Relaxed surfaces of Y4Se3S (R-3m)

Miller indices refer to the conventional cell with roughly a = 4.0 Å, c = 39.6 Å. A slab's termination, or an adsorbate's site, needn't be the most stable one. Unless it was free, the lattice is the bulk crystal's, which may come from another functional.

A (01-18) slab (4 S, 12 Se and 16 Y atoms), relaxed in r2SCAN:
32
Lattice="4.024 0 0 0 16.1984 0 0 0 24.1027" pbc="T T F"
Se 2.012 2.23 7.329
Se 2.012 14.303 7.417
Se 2.012 6.331 7.568
S 2.012 10.33 7.619
Y 0 0.19 7.919
Y 0 4.23 7.922
Y 0 12.243 7.975
Y 0 8.425 8.054
Y 2.012 2.228 10.278
Y 2.012 14.387 10.346
Y 2.012 10.222 10.432
Y 2.012 6.413 10.54
Se 0 4.298 10.717
Se 0 0.212 10.753
S 0 8.31 10.755
Se 0 12.33 10.792
Se 2.012 2.276 13.31
S 2.012 6.297 13.348
Se 2.012 14.395 13.349
Se 2.012 10.309 13.385
Y 0 8.194 13.563
Y 0 4.385 13.671
Y 0 0.22 13.757
Y 0 12.379 13.825
Y 2.012 6.182 16.049
Y 2.012 2.364 16.127
Y 2.012 10.377 16.181
Y 2.012 14.417 16.183
S 0 4.277 16.483
Se 0 8.276 16.535
Se 0 0.304 16.685
Se 0 12.377 16.774

A (0 1 -1 11) slab (10 S, 30 Se and 40 Y atoms), relaxed in r2SCAN:
80
Lattice="4.024 0 0 0 36.8404 0 0 0 27.8504" pbc="T T F"
Se 0 0.438 7.549
Y 2.012 2.244 8.131
Se 2.012 22.651 8.103
Se 0 4.324 8.168
Y 0 20.622 8.225
S 2.012 26.473 8.896
Y 2.012 6.214 9.012
S 0 8.123 8.962
Y 0 24.546 8.951
Se 2.012 30.36 9.149
Se 0 12.007 9.151
Y 2.012 9.959 9.509
Y 0 28.301 9.477
Se 0 16.018 9.803
Se 2.012 34.353 9.775
Y 2.012 13.915 9.972
Y 0 32.291 9.965
Y 2.012 18.091 10.214
Y 0 36.351 10.218
Se 2.012 1.631 10.815
Se 0 20.073 10.905
Y 2.012 22.158 11.077
Y 0 3.811 11.155
S 0 24.017 11.545
S 2.012 5.638 11.579
Y 0 7.526 11.739
Y 2.012 25.92 11.672
Y 0 11.663 12.098
Y 2.012 30.021 12.091
Se 2.012 9.561 12.278
Se 0 27.929 12.251
Y 0 15.593 12.697
Y 2.012 33.97 12.667
Se 2.012 13.584 12.782
Se 0 31.951 12.775
Se 0 36.04 13.147
Se 2.012 17.637 13.171
Y 2.012 1.292 13.678
Y 0 19.706 13.687
S 0 3.166 13.925
S 2.012 21.587 13.925
Y 2.012 5.041 14.173
Y 0 23.467 14.163
Se 0 7.133 14.704
Se 2.012 25.536 14.679
Se 0 11.222 15.076
Se 2.012 29.589 15.069
Y 2.012 9.203 15.183
Y 0 27.58 15.153
Se 0 15.244 15.599
Se 2.012 33.612 15.573
Y 2.012 13.152 15.759
Y 0 31.511 15.753
Y 0 35.647 16.111
Y 2.012 17.253 16.178
S 2.012 0.695 16.271
S 0 19.156 16.305
Y 0 2.521 16.696
Y 2.012 21.016 16.774
Se 0 23.1 16.946
Se 2.012 4.702 17.035
Y 0 6.823 17.632
Y 2.012 25.083 17.636
Y 0 10.883 17.885
Y 2.012 29.258 17.878
Se 0 27.155 18.048
Se 2.012 8.82 18.075
Y 2.012 33.214 18.341
Y 0 14.873 18.374
Se 2.012 12.814 18.701
Se 0 31.167 18.699
Y 2.012 0.119 18.838
Y 0 18.627 18.899
S 0 35.05 18.888
S 2.012 16.701 18.955
Y 0 22.551 19.625
Se 0 2.009 19.683
Y 2.012 4.089 19.72
Se 2.012 20.523 19.747
Se 0 5.895 20.301

A (01-15) slab (8 S, 24 Se and 32 Y atoms), relaxed in r2SCAN:
64
Lattice="8.0481 0 0 2.012 14.4831 0 0 0 28.0697" pbc="T T F"
S 6.037 3.469 7.682
Y 4.048 1.814 8.306
Y 8.026 1.815 8.306
Se 4.024 14.201 8.254
Se 8.049 14.208 8.367
Se 4.029 10.236 8.887
Se 8.044 10.266 8.913
Y 2.03 12.286 9.077
Y 6.019 12.291 9.074
Se 8.067 6.301 9.843
Y 2.009 8.427 9.815
Y 6.04 8.404 9.811
Se 4.007 6.301 9.854
Y 6.037 4.201 10.277
Y 2.012 4.184 10.379
S 4.044 2.366 10.88
S 8.029 2.366 10.88
Y 2.013 0.511 11.182
Y 6.036 0.501 11.249
Y 4.02 10.819 11.826
Y 8.053 10.819 11.839
Se 2.016 12.932 11.768
Se 6.033 12.928 11.767
Se 6.034 8.933 12.543
Se 2.015 8.926 12.554
Y 4.026 6.924 12.705
Y 8.046 6.922 12.693
Se 2.012 4.891 13.225
Se 6.036 4.898 13.223
Y 4.027 2.78 13.518
Y 8.045 2.779 13.518
S 2.012 0.95 14.011
S 6.036 0.955 14.059
Y 2.015 13.609 14.552
Y 6.033 13.608 14.552
Se 4.024 11.49 14.847
Se 8.048 11.497 14.844
Y 2.014 9.466 15.376
Y 6.034 9.464 15.365
Se 4.026 7.455 15.527
Se 8.045 7.462 15.516
Y 2.007 5.569 16.231
Y 6.041 5.569 16.244
Se 4.027 3.461 16.303
Se 8.045 3.456 16.302
Y 2.012 1.404 16.82
Y 6.035 1.394 16.887
S 2.031 14.022 17.189
S 6.016 14.022 17.19
Y 8.048 12.204 17.691
Y 4.024 12.187 17.793
Se 1.994 10.087 18.226
Se 6.053 10.087 18.216
Y 4.02 7.984 18.259
Y 8.051 7.962 18.254
Y 4.042 4.097 18.996
Y 8.03 4.102 18.993
Se 2.016 6.123 19.157
Se 6.031 6.152 19.183
Se 2.011 2.18 19.703
Y 0.022 0.091 19.764
Y 4 0.091 19.764
Se 6.037 2.188 19.816
S 4.023 12.919 20.388

A (01-18) slab (3 S, 9 Se and 12 Y atoms), relaxed in RPBE:
24
Lattice="4.0654 0 0 0 16.375 0 0 0 21.3255" pbc="T T F"
Se 2.033 2.248 7.5
Se 2.033 6.415 7.526
Se 2.033 14.456 7.535
S 2.033 10.422 7.697
Y 0 0.169 7.966
Y 0 4.317 7.95
Y 0 12.355 7.986
Y 0 8.502 8.061
Y 2.033 2.29 10.644
Se 0 4.38 10.643
Se 0 0.226 10.663
Y 2.033 6.496 10.664
S 0 8.414 10.663
Y 2.033 10.331 10.661
Se 0 12.447 10.683
Y 2.033 14.537 10.682
Y 0 4.473 13.339
Y 0 8.325 13.265
Y 0 0.283 13.359
Y 0 12.51 13.375
S 2.033 6.405 13.629
Se 2.033 2.372 13.79
Se 2.033 10.412 13.799
Se 2.033 14.579 13.825

A (01-18) slab with N added as an adsorbate (1 N, 6 S, 18 Se and 24 Y atoms), relaxed in RPBE with the first 30 atoms held:
49
Lattice="8.1307 0 0 0 16.375 0 0 0 21.3255" pbc="T T F"
Se 2.033 2.248 6.25
Se 6.098 2.248 6.25
Se 2.033 6.415 6.276
Se 6.098 6.415 6.276
Se 2.033 14.456 6.285
Se 6.098 14.456 6.285
S 2.033 10.422 6.447
S 6.098 10.422 6.447
Y 0 0.169 6.716
Y 4.065 0.169 6.716
Y 0 4.317 6.7
Y 4.065 4.317 6.7
Y 0 12.355 6.736
Y 4.065 12.355 6.736
Y 0 8.502 6.811
Y 4.065 8.502 6.811
Se 0 0.226 9.413
Se 4.065 0.226 9.413
Y 2.033 2.29 9.394
Y 6.098 2.29 9.394
Se 0 4.38 9.393
Se 4.065 4.38 9.393
S 0 8.414 9.413
S 4.065 8.414 9.413
Y 2.033 10.331 9.411
Y 6.098 10.331 9.411
Se 0 12.447 9.433
Se 4.065 12.447 9.433
Y 2.033 14.537 9.432
Y 6.098 14.537 9.432
Y 2.033 6.518 9.379
Y 6.098 6.518 9.394
Y 4.122 8.276 12.013
Y 8.074 8.275 12.012
Y 4.128 0.364 12.108
Y 8.067 0.364 12.108
Y 0.02 4.47 12.092
Y 4.045 4.47 12.092
S 2.033 6.402 12.331
Se 2.032 10.259 12.284
Se 2.032 14.747 12.294
S 6.097 6.351 12.361
Se 2.032 2.38 12.523
Se 6.097 2.44 12.562
Se 6.099 10.386 12.602
Se 6.099 14.606 12.625
Y 0.403 12.495 13.28
Y 3.687 12.494 13.257
N 2.052 12.496 14.452

A (01-18) slab with N added as an adsorbate (1 N, 6 S, 18 Se and 24 Y atoms), relaxed in RPBE with the first 30 atoms held:
49
Lattice="8.1307 0 0 0 16.375 0 0 0 21.3255" pbc="T T F"
Se 2.033 2.248 6.25
Se 6.098 2.248 6.25
Se 2.033 6.415 6.276
Se 6.098 6.415 6.276
Se 2.033 14.456 6.285
Se 6.098 14.456 6.285
S 2.033 10.422 6.447
S 6.098 10.422 6.447
Y 0 0.169 6.716
Y 4.065 0.169 6.716
Y 0 4.317 6.7
Y 4.065 4.317 6.7
Y 0 12.355 6.736
Y 4.065 12.355 6.736
Y 0 8.502 6.811
Y 4.065 8.502 6.811
Se 0 0.226 9.413
Se 4.065 0.226 9.413
Y 2.033 2.29 9.394
Y 6.098 2.29 9.394
Se 0 4.38 9.393
Se 4.065 4.38 9.393
S 0 8.414 9.413
S 4.065 8.414 9.413
Y 2.033 10.331 9.411
Y 6.098 10.331 9.411
Se 0 12.447 9.433
Se 4.065 12.447 9.433
Y 2.033 14.537 9.432
Y 6.098 14.537 9.432
Y 2.064 6.509 9.427
Y 6.089 6.509 9.376
Y 4.074 8.38 11.998
Y 0.004 0.232 12.111
Y 4.069 0.28 12.108
Y 4.074 4.404 12.075
Y 0.032 8.188 12.149
Y 0.005 12.54 12.13
Y 4.069 12.496 12.13
Y 0.043 4.637 12.226
S 5.965 6.395 12.249
S 2.248 6.391 12.273
Se 2.011 2.35 12.517
Se 6.142 2.36 12.511
Se 2.018 10.426 12.533
Se 6.137 10.417 12.528
Se 2.053 14.571 12.575
Se 6.087 14.571 12.575
N 0.766 6.429 13.27

A (01-18) slab (6 S, 18 Se and 24 Y atoms), relaxed in RPBE with the first 30 atoms held:
48
Lattice="8.1307 0 0 0 16.375 0 0 0 21.3255" pbc="T T F"
Se 2.033 2.248 6.25
Se 6.098 2.248 6.25
Se 2.033 6.415 6.276
Se 6.098 6.415 6.276
Se 2.033 14.456 6.285
Se 6.098 14.456 6.285
S 2.033 10.422 6.447
S 6.098 10.422 6.447
Y 0 0.169 6.716
Y 4.065 0.169 6.716
Y 0 4.317 6.7
Y 4.065 4.317 6.7
Y 0 12.355 6.736
Y 4.065 12.355 6.736
Y 0 8.502 6.811
Y 4.065 8.502 6.811
Se 0 0.226 9.413
Se 4.065 0.226 9.413
Y 2.033 2.29 9.394
Y 6.098 2.29 9.394
Se 0 4.38 9.393
Se 4.065 4.38 9.393
S 0 8.414 9.413
S 4.065 8.414 9.413
Y 2.033 10.331 9.411
Y 6.098 10.331 9.411
Se 0 12.447 9.433
Se 4.065 12.447 9.433
Y 2.033 14.537 9.432
Y 6.098 14.537 9.432
Y 2.033 6.508 9.415
Y 6.098 6.508 9.415
Y 0 8.325 12.011
Y 4.066 8.325 12.011
Y 0 0.279 12.107
Y 4.066 0.279 12.107
Y 0 4.473 12.087
Y 4.066 4.473 12.087
Y 0 12.508 12.126
Y 4.065 12.508 12.126
S 2.033 6.403 12.374
S 6.098 6.402 12.374
Se 2.033 2.371 12.535
Se 6.098 2.37 12.536
Se 6.098 10.413 12.549
Se 2.033 10.413 12.55
Se 2.033 14.576 12.575
Se 6.098 14.576 12.575
